Relaxed structures: R3m Ga3PO7(11-20) on P21/c Ag2SiS3(001)

3 cells of Ga3PO7(11-20) on 2 of Ag2SiS3(001), with [0001] along [100]; the film is strained by −2.2% and −3.2% in the plane and +2.8% along its normal. The learned potential PET-MAD placed the film on the substrate, for up to three pairs of terminations. DFT then relaxed up to 6 Å on each side of the interface, with the rest of the substrate held and the rest of the film rigid, and the same atoms of each slab alone.

The interface (32 Ag, 45 Ga, 105 O, 15 P, 48 S and 16 Si atoms), relaxed in r2SCAN+rVV10:
261
Lattice="6.5875 0 0 0 13.223 0 0 0 56" pbc="T T F"
Ag 1.052 6.537 6.789
Ag 1.052 13.148 6.789
S 6.018 1.668 6.865
S 6.018 8.28 6.865
S 2.569 4.672 7.009
S 2.569 11.283 7.009
Ag 0.326 3.821 7.796
Ag 0.326 10.433 7.796
S 3.085 1.165 8.57
S 3.085 7.777 8.57
Si 5.247 1.034 8.705
Si 5.247 7.645 8.705
Si 3.2 5.605 8.776
Si 3.2 12.217 8.776
S 5.347 5.491 9.018
S 5.347 12.102 9.018
Ag 1.731 2.574 10.161
Ag 1.731 9.185 10.161
S 5.893 2.005 10.455
S 2.252 4.991 10.549
S 5.893 8.616 10.455
S 2.252 11.602 10.549
Ag 4.195 3.529 11.647
Ag 4.195 10.14 11.647
Ag 0.806 0.223 11.678
Ag 0.806 6.835 11.678
S 2.739 1.676 12.775
S 5.68 5.317 12.827
S 2.739 8.288 12.775
S 5.68 11.929 12.827
Ag 3.27 5.88 13.306
Ag 3.27 12.492 13.306
S 6.185 2.176 14.267
S 6.185 8.787 14.267
Si 1.756 2.28 14.526
Si 1.756 8.891 14.526
Si 6.295 4.332 14.564
Si 6.295 10.943 14.564
S 1.866 4.436 14.823
S 1.866 11.047 14.823
Ag 4.781 0.731 15.784
Ag 4.781 7.343 15.784
S 2.371 1.294 16.264
S 5.312 4.935 16.315
S 2.371 7.906 16.264
S 5.312 11.547 16.315
Ag 3.855 3.083 17.443
Ag 0.658 6.388 17.412
Ag 3.855 9.694 17.443
Ag 0.658 13 17.412
S 5.789 1.629 18.539
S 5.789 8.241 18.539
S 2.142 4.6 18.591
S 2.142 11.212 18.591
Ag 6.32 4.037 19.071
Ag 6.32 10.649 19.071
S 2.647 1.13 20.031
S 2.647 7.742 20.031
Si 4.806 1.026 20.291
Si 2.757 5.585 20.328
Si 4.806 7.638 20.291
Si 2.757 12.197 20.328
S 4.916 5.482 20.587
S 4.916 12.093 20.587
Ag 1.243 2.574 21.548
Ag 1.243 9.186 21.548
S 5.421 2.011 22.028
S 5.421 8.623 22.028
S 1.774 4.982 22.08
S 1.774 11.594 22.08
Ag 0.318 0.223 23.207
Ag 3.708 3.529 23.176
Ag 0.318 6.835 23.207
Ag 3.708 10.14 23.176
S 2.26 1.678 24.03
S 5.471 11.688 24.382
S 2.144 8.357 24.497
Ag 3.21 12.666 24.55
Ag 2.84 5.896 24.616
S 5.282 6.087 25.036
S 5.746 2.614 25.169
Si 1.247 2.339 25.762
Si 5.991 4.515 26.189
S 1.728 11.275 26.19
S 1.591 4.452 26.292
Si 6.136 11.26 26.347
Si 1.519 9.119 26.359
Ag 4.07 1.43 26.655
S 5.998 9.182 26.861
S 1.629 1.176 27.394
S 5.385 12.761 27.665
S 2.584 8.138 27.928
S 5.167 4.231 28.096
Ag 3.135 11.963 28.222
Ag 4.808 6.915 28.268
Ag 2.863 3.165 28.523
O 6.525 6.327 29.637
O 4.185 1.579 29.725
O 1.904 10.94 29.739
Ga 2.382 9.183 29.931
O 0.882 2.634 30.036
Ga 0.112 4.521 29.987
Ga 4.916 13.112 30.072
O 3.394 6.462 30.225
O 5.595 11.273 30.218
O 1.561 0.282 30.576
O 5.857 8.838 30.617
O 3.257 4.016 30.831
P 0.84 1.519 31.098
Ga 4.485 2.669 31.198
Ga 0.161 7.273 31.186
O 3.709 9.82 31.228
P 5.253 10.121 31.172
O 5.961 0.991 31.341
P 2.976 5.479 31.262
Ga 2.235 11.898 31.27
O 1.392 5.373 31.408
O 1.706 8.303 31.416
O 5.81 3.954 31.503
O 3.889 12.636 31.58
O 1.26 1.963 32.482
O 5.62 10.427 32.623
O 3.445 5.82 32.679
O 6.134 6.531 32.809
O 1.747 10.931 32.8
O 3.982 2.038 32.892
Ga 0.202 4.734 32.923
Ga 2.439 9.154 32.899
Ga 4.639 0.31 33.006
Ga 2.433 2.484 33.836
Ga 4.575 6.812 33.784
O 3.915 8.572 33.821
Ga 0.215 11.224 33.825
O 6.178 12.996 33.821
O 1.669 4.175 33.905
O 5.519 4.161 34.164
O 1.15 8.572 34.152
O 3.315 12.967 34.159
Ga 0.186 0.634 35.392
O 1.687 1.704 35.39
O 5.476 1.927 35.4
O 3.549 3.372 35.389
P 5.116 3.388 35.392
Ga 2.382 5.042 35.392
O 3.882 6.112 35.39
O 1.084 6.335 35.4
P 0.724 7.796 35.392
O 5.744 7.779 35.389
Ga 4.578 9.45 35.392
O 6.078 10.52 35.39
O 3.28 10.742 35.4
O 1.353 12.187 35.389
P 2.92 12.203 35.392
O 5.505 4.123 36.656
O 1.113 8.531 36.656
O 3.309 12.939 36.656
Ga 2.421 2.459 36.955
O 1.745 4.201 36.951
Ga 4.617 6.867 36.955
O 3.941 8.608 36.951
Ga 0.226 11.274 36.955
O 6.137 13.016 36.951
Ga 4.617 0.258 37.882
O 3.942 2.002 37.889
Ga 0.225 4.666 37.882
O 6.138 6.409 37.889
Ga 2.421 9.073 37.882
O 1.746 10.817 37.889
O 1.116 1.913 38.182
O 3.312 6.32 38.182
O 5.508 10.728 38.182
P 0.724 1.184 39.449
O 5.744 1.168 39.446
Ga 4.578 2.838 39.449
O 6.078 3.908 39.447
O 1.353 5.575 39.446
P 2.92 5.592 39.449
Ga 0.186 7.246 39.449
O 1.687 8.316 39.447
O 3.549 9.983 39.446
P 5.116 10 39.449
Ga 2.382 11.654 39.449
O 3.882 12.724 39.447
O 3.28 4.131 39.457
O 5.476 8.539 39.457
O 1.084 12.946 39.457
O 1.113 1.919 40.712
O 3.309 6.327 40.712
O 5.505 10.735 40.712
Ga 4.617 0.255 41.012
O 3.941 1.997 41.008
Ga 0.226 4.663 41.012
O 6.137 6.404 41.008
Ga 2.421 9.071 41.012
O 1.745 10.812 41.008
Ga 2.421 2.462 41.938
O 1.746 4.206 41.946
Ga 4.617 6.87 41.938
O 3.942 8.613 41.946
Ga 0.225 11.277 41.938
O 6.138 13.021 41.946
O 5.508 4.117 42.239
O 1.116 8.524 42.239
O 3.312 12.932 42.239
Ga 0.186 0.634 43.506
O 1.687 1.704 43.504
O 5.476 1.927 43.513
O 3.549 3.372 43.503
P 5.116 3.388 43.505
Ga 2.382 5.042 43.506
O 3.882 6.112 43.504
O 1.084 6.335 43.513
P 0.724 7.796 43.505
O 5.744 7.779 43.503
Ga 4.578 9.45 43.506
O 6.078 10.52 43.504
O 3.28 10.742 43.513
O 1.353 12.187 43.503
P 2.92 12.203 43.505
O 5.511 4.202 44.709
O 1.119 8.61 44.709
O 3.315 13.017 44.709
O 1.736 4.162 45.041
O 3.932 8.57 45.041
O 6.128 12.977 45.041
Ga 2.44 2.422 45.096
Ga 4.636 6.829 45.096
Ga 0.244 11.237 45.096
Ga 4.611 0.315 45.925
Ga 0.219 4.722 45.925
Ga 2.415 9.13 45.925
O 3.997 2.085 46.1
O 6.193 6.493 46.1
O 1.801 10.9 46.1
O 1.405 1.715 46.483
O 3.6 6.123 46.483
O 5.796 10.53 46.483
O 5.985 3.754 47.293
O 1.594 8.162 47.293
O 3.789 12.57 47.293
O 6 0.841 47.533
O 1.608 5.249 47.533
O 3.804 9.657 47.533
P 0.888 1.295 47.849
Ga 4.446 2.786 47.823
P 3.084 5.702 47.849
Ga 0.054 7.194 47.823
P 5.279 10.11 47.849
Ga 2.25 11.602 47.823
O 1.506 0.025 48.447
O 3.702 4.433 48.447
O 5.898 8.84 48.447
Ga 0.414 4.321 48.717
Ga 2.61 8.729 48.717
Ga 4.806 13.136 48.717
O 0.963 2.448 48.896
O 3.159 6.856 48.896
O 5.354 11.263 48.896
O 4.236 1.577 49.207
O 6.432 5.985 49.207
O 2.04 10.392 49.207

The strained slab of R3m Ga3PO7(11-20) alone (45 Ga, 105 O and 15 P atoms), relaxed in r2SCAN+rVV10:
165
Lattice="6.5875 0 0 0 13.223 0 0 0 33.6" pbc="T T F"
O 4.231 1.572 7.057
O 6.427 5.98 7.056
O 2.035 10.388 7.056
O 0.956 2.446 7.352
O 3.153 6.854 7.351
O 5.349 11.261 7.351
Ga 0.414 4.315 7.537
Ga 2.61 8.722 7.537
Ga 4.805 13.13 7.537
O 1.508 0.024 7.801
O 3.704 4.432 7.801
O 5.9 8.839 7.8
P 0.887 1.292 8.398
Ga 4.439 2.791 8.428
P 3.083 5.7 8.398
Ga 0.047 7.199 8.428
P 5.279 10.107 8.398
Ga 2.243 11.606 8.428
O 6.005 0.822 8.719
O 1.613 5.229 8.719
O 3.81 9.637 8.718
O 5.982 3.748 8.959
O 1.59 8.156 8.959
O 3.785 12.564 8.959
O 1.405 1.715 9.763
O 3.601 6.122 9.762
O 5.797 10.53 9.762
O 3.997 2.089 10.155
O 6.192 6.496 10.155
O 1.8 10.904 10.155
Ga 4.609 0.317 10.324
Ga 0.217 4.724 10.324
Ga 2.413 9.132 10.324
Ga 2.438 2.425 11.153
O 1.733 4.165 11.205
Ga 4.634 6.832 11.153
O 3.929 8.573 11.205
Ga 0.242 11.24 11.153
O 6.125 12.981 11.205
O 5.511 4.191 11.535
O 1.12 8.598 11.535
O 3.316 13.006 11.535
Ga 0.182 0.632 12.744
O 1.682 1.702 12.742
O 3.544 3.369 12.741
P 5.112 3.385 12.743
Ga 2.377 5.04 12.744
O 3.878 6.11 12.742
P 0.72 7.793 12.743
O 5.74 7.777 12.741
Ga 4.573 9.447 12.744
O 6.074 10.517 12.742
O 1.348 12.184 12.741
P 2.916 12.201 12.743
O 5.471 1.925 12.751
O 1.079 6.332 12.751
O 3.275 10.74 12.751
O 5.5 4.121 14.007
O 1.109 8.528 14.007
O 3.304 12.936 14.007
Ga 2.417 2.457 14.307
O 1.741 4.198 14.303
Ga 4.613 6.864 14.307
O 3.937 8.606 14.303
Ga 0.221 11.272 14.307
O 6.132 13.013 14.303
Ga 4.612 0.256 15.233
O 3.937 1.999 15.241
Ga 0.221 4.663 15.233
O 6.133 6.407 15.241
Ga 2.416 9.071 15.233
O 1.741 10.815 15.241
O 1.112 1.91 15.534
O 3.308 6.318 15.534
O 5.503 10.726 15.534
P 0.72 1.182 16.8
O 5.74 1.165 16.798
Ga 4.573 2.836 16.801
O 6.074 3.906 16.798
O 3.275 4.128 16.808
O 1.348 5.573 16.798
P 2.916 5.589 16.8
Ga 0.182 7.244 16.801
O 1.682 8.313 16.798
O 5.471 8.536 16.808
O 3.544 9.981 16.798
P 5.112 9.997 16.8
Ga 2.377 11.651 16.801
O 3.878 12.721 16.798
O 1.079 12.944 16.808
O 1.109 1.917 18.064
O 3.304 6.324 18.064
O 5.5 10.732 18.064
Ga 4.613 0.253 18.364
O 3.937 1.994 18.359
Ga 0.221 4.66 18.364
O 6.132 6.402 18.359
Ga 2.417 9.068 18.364
O 1.741 10.81 18.359
Ga 2.416 2.459 19.29
O 1.741 4.203 19.298
Ga 4.612 6.867 19.29
O 3.937 8.611 19.298
Ga 0.221 11.275 19.29
O 6.133 13.018 19.298
O 5.503 4.114 19.59
O 1.112 8.522 19.59
O 3.308 12.929 19.59
Ga 0.182 0.632 20.858
O 1.682 1.702 20.855
O 5.471 1.925 20.865
O 3.544 3.369 20.855
P 5.112 3.385 20.857
Ga 2.377 5.04 20.858
O 3.878 6.11 20.855
O 1.079 6.332 20.865
P 0.72 7.793 20.857
O 5.74 7.777 20.855
Ga 4.573 9.447 20.858
O 6.074 10.517 20.855
O 3.275 10.74 20.865
O 1.348 12.184 20.855
P 2.916 12.201 20.857
O 5.507 4.199 22.061
O 1.115 8.607 22.061
O 3.311 13.015 22.061
Ga 2.436 2.419 22.448
O 1.732 4.16 22.393
Ga 4.631 6.827 22.448
O 3.928 8.567 22.393
Ga 0.24 11.235 22.448
O 6.123 12.975 22.393
Ga 4.606 0.312 23.276
Ga 0.214 4.72 23.276
Ga 2.41 9.127 23.276
O 3.993 2.082 23.452
O 6.189 6.49 23.452
O 1.797 10.898 23.452
O 1.4 1.712 23.834
O 3.596 6.12 23.834
O 5.792 10.528 23.834
O 5.981 3.752 24.645
O 1.589 8.159 24.645
O 3.785 12.567 24.645
O 5.995 0.839 24.885
O 1.604 5.247 24.885
O 3.799 9.654 24.885
P 0.883 1.292 25.201
Ga 4.441 2.784 25.175
P 3.079 5.7 25.201
Ga 0.05 7.191 25.175
P 5.275 10.108 25.201
Ga 2.245 11.599 25.175
O 1.501 0.022 25.799
O 3.697 4.43 25.799
O 5.893 8.838 25.799
Ga 0.41 4.319 26.069
Ga 2.606 8.726 26.069
Ga 4.802 13.134 26.069
O 0.958 2.445 26.248
O 3.154 6.853 26.248
O 5.35 11.261 26.248
O 4.231 1.574 26.558
O 6.427 5.982 26.558
O 2.035 10.39 26.558

The interface (32 Ag, 45 Ga, 105 O, 15 P, 48 S and 16 Si atoms), relaxed in r2SCAN+rVV10:
261
Lattice="6.5875 0 0 0 13.223 0 0 0 56" pbc="T T F"
Ag 4.303 3.221 6.743
Ag 4.303 9.833 6.743
S 6.163 1.689 6.904
S 2.569 4.848 6.878
S 6.163 8.301 6.904
S 2.569 11.46 6.878
Ag 0.416 3.919 7.745
Ag 0.416 10.531 7.745
S 3.099 1.187 8.535
S 3.099 7.799 8.535
Si 5.276 1.073 8.701
Si 3.235 5.642 8.697
Si 5.276 7.685 8.701
Si 3.235 12.254 8.697
S 5.388 5.536 8.971
S 5.388 12.147 8.971
Ag 1.721 2.577 10.119
Ag 1.721 9.189 10.119
S 5.896 2.011 10.473
S 2.267 4.996 10.452
S 5.896 8.623 10.473
S 2.267 11.608 10.452
Ag 0.806 0.223 11.642
Ag 4.195 3.529 11.61
Ag 0.806 6.835 11.642
Ag 4.195 10.14 11.61
S 2.739 1.676 12.738
S 2.739 8.288 12.738
S 5.68 5.317 12.79
S 5.68 11.929 12.79
Ag 3.27 5.88 13.27
Ag 3.27 12.492 13.27
S 6.185 2.176 14.23
S 6.185 8.787 14.23
Si 1.756 2.28 14.489
Si 6.295 4.332 14.527
Si 1.756 8.891 14.489
Si 6.295 10.943 14.527
S 1.866 4.436 14.786
S 1.866 11.047 14.786
Ag 4.781 0.731 15.747
Ag 4.781 7.343 15.747
S 2.371 1.294 16.227
S 2.371 7.906 16.227
S 5.312 4.935 16.278
S 5.312 11.547 16.278
Ag 3.855 3.083 17.406
Ag 0.658 6.388 17.375
Ag 3.855 9.694 17.406
Ag 0.658 13 17.375
S 5.789 1.629 18.502
S 5.789 8.241 18.502
S 2.142 4.6 18.554
S 2.142 11.212 18.554
Ag 6.32 4.037 19.034
Ag 6.32 10.649 19.034
S 2.647 1.13 19.994
S 2.647 7.742 19.994
Si 4.806 1.026 20.254
Si 2.757 5.585 20.291
Si 4.806 7.638 20.254
Si 2.757 12.197 20.291
S 4.916 5.482 20.55
S 4.916 12.093 20.55
Ag 1.243 2.574 21.511
Ag 1.243 9.186 21.511
S 5.421 2.011 21.991
S 1.774 4.982 22.043
S 5.421 8.623 21.991
S 1.774 11.594 22.043
Ag 3.708 3.529 23.139
Ag 3.708 10.14 23.139
Ag 0.318 0.223 23.17
Ag 0.318 6.835 23.17
S 5.185 5.339 24.197
S 2.281 1.701 24.341
S 5.318 11.833 24.276
S 2.114 8.248 24.378
Ag 2.94 12.532 24.783
Ag 2.728 5.803 24.895
S 5.729 2.086 25.62
Si 5.747 4.238 25.883
Si 1.247 2.225 26.116
Si 1.104 8.958 26.061
S 5.533 9.057 26.224
Si 5.957 11.217 26.167
S 1.523 11.028 26.384
S 1.235 4.377 26.493
S 4.318 4.712 27.341
S 5.224 12.631 27.534
S 1.99 0.825 27.555
Ag 4.317 7.234 27.585
Ag 4.204 2.087 27.739
S 1.77 7.705 27.675
Ag 2.896 9.09 29.285
Ag 4.994 4.237 29.515
O 5.409 6.823 29.588
Ga 0.504 7.411 29.554
Ga 4.921 11.79 29.556
O 3.232 11.229 29.659
Ga 1.93 1.214 29.891
O 1.184 2.807 29.891
O 6.297 10.671 29.969
O 3.832 1.552 30.135
O 1.724 6.235 30.206
O 0.006 8.485 31.101
Ga 4.898 7.316 31.339
P 0.119 10.022 31.305
O 4.538 12.715 31.257
O 1.632 13.14 31.269
P 4.571 1.067 31.408
O 6.072 1.299 31.387
O 3.777 5.71 31.443
O 3.721 8.66 31.365
Ga 2.8 11.708 31.408
Ga 0.552 3.147 31.547
O 5.484 3.836 31.548
O 1.62 10.205 31.469
P 2.252 5.832 31.59
O 1.643 4.559 32.072
O 5.979 10.537 32.499
O 3.902 1.536 32.669
O 2.033 6.897 32.666
O 5.75 6.561 32.843
Ga 0.638 0.444 32.881
Ga 2.8 9.156 32.895
O 1.262 2.172 32.985
Ga 4.987 4.846 32.958
O 3.392 10.979 33.007
Ga 2.814 2.573 33.868
O 3.534 4.291 33.926
Ga 0.605 7.072 33.893
O 1.228 8.845 33.859
Ga 4.964 11.381 33.876
O 5.745 13.087 33.862
O 6.284 4.281 34.192
O 4.088 8.655 34.171
O 1.888 13.057 34.157
Ga 5.038 0.774 35.432
O 3.537 1.844 35.43
O 6.336 2.067 35.439
P 0.108 3.527 35.431
O 1.676 3.511 35.429
Ga 2.842 5.181 35.432
O 1.341 6.252 35.43
O 4.14 6.474 35.439
P 4.5 7.935 35.431
O 6.067 7.919 35.429
Ga 0.646 9.589 35.432
O 5.733 10.659 35.43
O 1.944 10.882 35.439
P 2.304 12.343 35.431
O 3.871 12.326 35.429
O 6.307 4.263 36.695
O 4.111 8.67 36.695
O 1.915 13.078 36.695
Ga 2.803 2.599 36.995
O 3.479 4.34 36.991
Ga 0.607 7.006 36.995
O 1.283 8.748 36.991
Ga 4.998 11.414 36.995
O 5.675 13.155 36.991
Ga 0.607 0.398 37.921
O 1.282 2.141 37.929
Ga 4.999 4.805 37.921
O 5.674 6.549 37.929
Ga 2.803 9.213 37.921
O 3.478 10.957 37.929
O 4.108 2.052 38.222
O 1.912 6.46 38.222
O 6.304 10.867 38.222
P 4.5 1.324 39.488
O 6.067 1.307 39.486
Ga 0.646 2.978 39.489
O 5.733 4.048 39.486
O 1.944 4.27 39.496
P 2.304 5.731 39.488
O 3.871 5.715 39.486
Ga 5.038 7.385 39.489
O 3.537 8.455 39.486
O 6.336 8.678 39.496
P 0.108 10.139 39.488
O 1.676 10.123 39.486
Ga 2.842 11.793 39.489
O 1.341 12.863 39.486
O 4.14 13.086 39.496
O 4.111 2.059 40.752
O 1.915 6.466 40.752
O 6.307 10.874 40.752
O 1.283 2.136 41.047
O 5.675 6.544 41.047
O 3.479 10.951 41.047
Ga 0.607 0.395 41.052
Ga 4.998 4.802 41.052
Ga 2.803 9.21 41.052
Ga 2.803 2.601 41.978
O 3.478 4.345 41.986
Ga 0.607 7.009 41.978
O 1.282 8.753 41.986
Ga 4.999 11.417 41.978
O 5.674 13.16 41.986
O 6.304 4.256 42.279
O 4.108 8.664 42.279
O 1.912 13.071 42.279
Ga 5.038 0.774 43.546
O 3.537 1.844 43.543
P 0.108 3.527 43.545
O 1.676 3.511 43.543
Ga 2.842 5.181 43.546
O 1.341 6.252 43.543
P 4.5 7.935 43.545
O 6.067 7.919 43.543
Ga 0.646 9.589 43.546
O 5.733 10.659 43.543
P 2.304 12.343 43.545
O 3.871 12.326 43.543
O 6.336 2.067 43.553
O 4.14 6.474 43.553
O 1.944 10.882 43.553
O 6.253 4.304 44.764
O 4.058 8.711 44.764
O 1.862 13.119 44.764
Ga 2.86 2.602 45.139
O 3.588 4.305 45.062
Ga 0.664 7.01 45.139
O 1.392 8.713 45.062
Ga 5.055 11.418 45.139
O 5.784 13.12 45.062
O 1.215 2.372 45.95
O 5.606 6.78 45.95
O 3.41 11.187 45.95
Ga 0.633 0.631 45.961
Ga 5.025 5.039 45.961
Ga 2.829 9.447 45.961
O 3.705 1.408 46.324
O 1.509 5.815 46.324
O 5.901 10.223 46.324
O 5.948 1.564 47.254
O 3.752 5.972 47.254
O 1.557 10.38 47.254
O 1.617 0.208 47.533
P 4.582 0.949 47.483
Ga 0.442 3.151 47.507
O 6.008 4.616 47.533
P 2.386 5.357 47.483
Ga 4.833 7.559 47.507
O 3.812 9.024 47.533
P 0.19 9.765 47.483
Ga 2.637 11.967 47.507
O 2.488 3.856 47.627
O 0.292 8.263 47.627
O 4.684 12.671 47.627
Ga 2.222 1.733 48.735
Ga 0.027 6.141 48.735
Ga 4.418 10.549 48.735
O 3.999 1.531 48.813
O 1.803 5.938 48.813
O 6.195 10.346 48.813
O 0.827 2.604 49.243
O 5.218 7.011 49.243
O 3.023 11.419 49.243

The strained slab of R3m Ga3PO7(11-20) alone (45 Ga, 105 O and 15 P atoms), relaxed in r2SCAN+rVV10:
165
Lattice="6.5875 0 0 0 13.223 0 0 0 33.6" pbc="T T F"
O 1.233 2.58 7.138
O 5.625 6.989 7.14
O 3.429 11.395 7.139
Ga 2.125 1.138 7.52
O 3.913 1.508 7.524
Ga 6.516 5.546 7.521
O 1.717 5.915 7.525
Ga 4.32 9.953 7.521
O 6.109 10.323 7.525
O 5.894 4.186 8.567
O 3.697 8.593 8.567
O 1.502 13.001 8.567
O 6.069 1.291 8.813
Ga 0.665 2.981 8.843
O 3.873 5.7 8.814
Ga 5.057 7.389 8.844
O 1.677 10.107 8.814
Ga 2.861 11.797 8.843
P 4.545 1.275 8.923
P 2.349 5.683 8.924
P 0.153 10.091 8.924
O 1.859 4.35 9.432
O 6.249 8.759 9.434
O 4.054 13.165 9.433
O 4.194 2.405 9.908
O 1.998 6.813 9.908
O 6.39 11.222 9.908
Ga 0.616 0.305 10.231
Ga 5.007 4.713 10.232
Ga 2.812 9.121 10.232
O 1.408 2.013 10.254
O 5.8 6.421 10.255
O 3.604 10.829 10.254
Ga 2.832 2.659 11.239
Ga 0.636 7.067 11.239
Ga 5.028 11.475 11.239
O 3.579 4.368 11.332
O 1.384 8.776 11.332
O 5.775 13.184 11.332
O 6.328 4.201 11.481
O 4.132 8.608 11.481
O 1.936 13.016 11.481
Ga 5.055 0.794 12.794
O 3.555 1.864 12.792
O 6.353 2.087 12.802
P 0.126 3.548 12.794
O 1.693 3.531 12.791
Ga 2.86 5.202 12.794
O 1.359 6.272 12.792
O 4.158 6.494 12.802
O 6.085 7.939 12.791
P 4.517 7.955 12.794
Ga 0.664 9.609 12.794
O 5.751 10.679 12.792
O 1.962 10.902 12.802
O 3.889 12.347 12.791
P 2.321 12.363 12.794
O 6.324 4.283 14.058
O 4.128 8.691 14.058
O 1.933 13.098 14.058
Ga 2.82 2.619 14.357
O 3.496 4.36 14.353
Ga 0.624 7.026 14.357
O 1.3 8.768 14.353
Ga 5.016 11.434 14.357
O 5.692 13.175 14.353
Ga 0.625 0.418 15.284
O 1.3 2.161 15.291
Ga 5.017 4.825 15.284
O 5.691 6.569 15.291
Ga 2.821 9.233 15.284
O 3.496 10.977 15.291
O 4.125 2.072 15.584
O 1.93 6.48 15.584
O 6.321 10.888 15.584
O 6.085 1.327 16.848
O 5.751 4.068 16.849
O 3.889 5.735 16.848
O 3.555 8.476 16.849
O 1.693 10.143 16.848
O 1.359 12.883 16.849
P 4.517 1.344 16.851
Ga 0.664 2.998 16.851
O 1.962 4.291 16.859
P 2.321 5.752 16.851
Ga 5.055 7.406 16.851
O 6.353 8.698 16.859
P 0.126 10.159 16.851
Ga 2.86 11.813 16.851
O 4.158 13.106 16.859
O 4.128 2.079 18.114
O 1.933 6.487 18.114
O 6.324 10.894 18.114
Ga 0.624 0.415 18.414
O 1.3 2.156 18.41
Ga 5.016 4.822 18.414
O 5.692 6.564 18.41
Ga 2.82 9.23 18.414
O 3.496 10.972 18.41
Ga 2.821 2.622 19.34
O 3.496 4.365 19.348
Ga 0.625 7.029 19.34
O 1.3 8.773 19.348
Ga 5.017 11.437 19.34
O 5.691 13.181 19.348
O 6.321 4.276 19.641
O 4.125 8.684 19.641
O 1.93 13.091 19.641
Ga 5.055 0.794 20.908
O 3.555 1.864 20.906
O 6.353 2.087 20.916
P 0.126 3.548 20.908
O 1.693 3.531 20.905
Ga 2.86 5.202 20.908
O 1.359 6.272 20.906
O 4.158 6.494 20.916
O 6.085 7.939 20.905
P 4.517 7.955 20.908
Ga 0.664 9.609 20.908
O 5.751 10.679 20.906
O 1.962 10.902 20.916
O 3.889 12.347 20.905
P 2.321 12.363 20.908
O 6.271 4.324 22.126
O 4.075 8.732 22.126
O 1.879 13.139 22.126
O 3.606 4.325 22.425
O 1.41 8.733 22.425
O 5.801 13.14 22.425
Ga 2.877 2.623 22.502
Ga 0.681 7.03 22.502
Ga 5.073 11.438 22.502
Ga 0.651 0.651 23.324
O 1.232 2.392 23.312
Ga 5.042 5.059 23.324
O 5.624 6.8 23.312
Ga 2.846 9.467 23.324
O 3.428 11.208 23.312
O 3.723 1.428 23.686
O 1.527 5.835 23.686
O 5.918 10.243 23.686
O 5.966 1.585 24.616
O 3.77 5.992 24.616
O 1.574 10.4 24.616
P 4.599 0.97 24.846
P 2.404 5.377 24.846
P 0.208 9.785 24.846
O 1.634 0.228 24.896
Ga 0.459 3.171 24.869
O 6.026 4.636 24.896
Ga 4.851 7.579 24.869
O 3.83 9.044 24.896
Ga 2.655 11.987 24.869
O 2.506 3.876 24.99
O 0.31 8.283 24.99
O 4.701 12.691 24.99
Ga 2.24 1.753 26.097
Ga 0.044 6.161 26.097
Ga 4.436 10.569 26.097
O 4.016 1.551 26.175
O 1.821 5.959 26.175
O 6.212 10.366 26.175
O 0.844 2.624 26.605
O 5.236 7.032 26.605
O 3.04 11.439 26.605
